Relaxed point defects in Hf2TiN3 (I4/mmm)

Each is one defect in a periodic cell, named by the atoms that it adds and removes. Nearby atoms may have rearranged, and its site needn't be the most stable one. Unless it was free, the lattice is the bulk crystal's, which may come from another functional.

One interstitial H atom (HHf24N36Ti12), relaxed in PBEsol with the lattice free:
73
Lattice="6.261 -6.2733 0 7.8231 1.5652 -6.6485 15.6462 3.1305 0" pbc="T T T"
N 15.655 -3.141 -6.642
N 18.783 -3.14 -6.64
Ti 20.352 -1.571 -6.639
Ti 23.455 -1.551 -6.645
Ti 26.628 -1.555 -6.632
Ti 17.247 -1.532 -6.641
N 9.381 0.015 -6.643
N 15.662 -0.005 -6.647
N 18.786 -0.011 -6.647
N 25.066 -0.031 -6.643
Ti 10.993 1.535 -6.645
Ti 17.201 1.516 -6.641
Ti 14.096 1.555 -6.639
N 15.665 3.124 -6.64
N 18.793 3.125 -6.642
Ti 23.465 4.67 -6.632
H 28.177 -1.579 -5.724
Hf 12.529 -3.158 -4.537
Hf 15.667 -3.144 -4.519
Hf 18.79 -3.145 -4.512
Hf 9.404 -0.005 -4.512
Hf 12.529 -0.005 -4.511
Hf 15.664 -0.006 -4.508
Hf 18.784 -0.01 -4.508
Hf 21.918 -0.011 -4.511
Hf 25.043 -0.011 -4.512
Hf 15.657 3.128 -4.512
Hf 18.781 3.128 -4.519
Hf 21.919 3.142 -4.537
N 10.906 -4.712 -4.369
N 7.828 -1.566 -4.437
N 10.973 -1.581 -4.437
N 14.09 -1.582 -4.443
N 17.225 -1.578 -4.433
N 20.353 -1.577 -4.436
N 23.481 -1.578 -4.432
N 7.895 1.565 -4.369
N 10.967 1.562 -4.432
N 14.094 1.561 -4.436
N 17.223 1.562 -4.433
N 20.357 1.566 -4.443
N 6.27 -3.13 -2.213
N 9.394 -3.141 -2.202
N 12.53 -3.149 -2.219
N 15.668 -3.146 -2.203
N 18.796 -3.146 -2.201
N 3.133 -0.001 -2.203
N 6.271 0.002 -2.219
N 9.407 -0.006 -2.202
N 12.531 -0.016 -2.213
N 15.66 -0.016 -2.214
N 18.787 0 -2.214
N 15.651 3.13 -2.201
Hf 7.831 -4.707 -2.115
Hf 10.962 -4.709 -2.124
Hf 4.704 -1.559 -2.139
Hf 7.837 -1.565 -2.136
Hf 10.964 -1.582 -2.136
Hf 14.097 -1.588 -2.139
Hf 17.231 -1.579 -2.128
Hf 20.353 -1.57 -2.133
Hf 7.839 1.563 -2.124
Hf 10.97 1.561 -2.115
Hf 14.094 1.554 -2.133
Hf 17.216 1.563 -2.128
N 4.725 -4.528 -0.042
Ti 3.121 -3.098 -0.006
Ti 6.266 -3.055 -0.007
N 4.704 -1.558 -0.001
N 14.097 -1.589 -0.001
Ti 12.535 -0.091 -0.007
Ti 15.68 -0.048 -0.006
N 14.077 1.381 -0.042
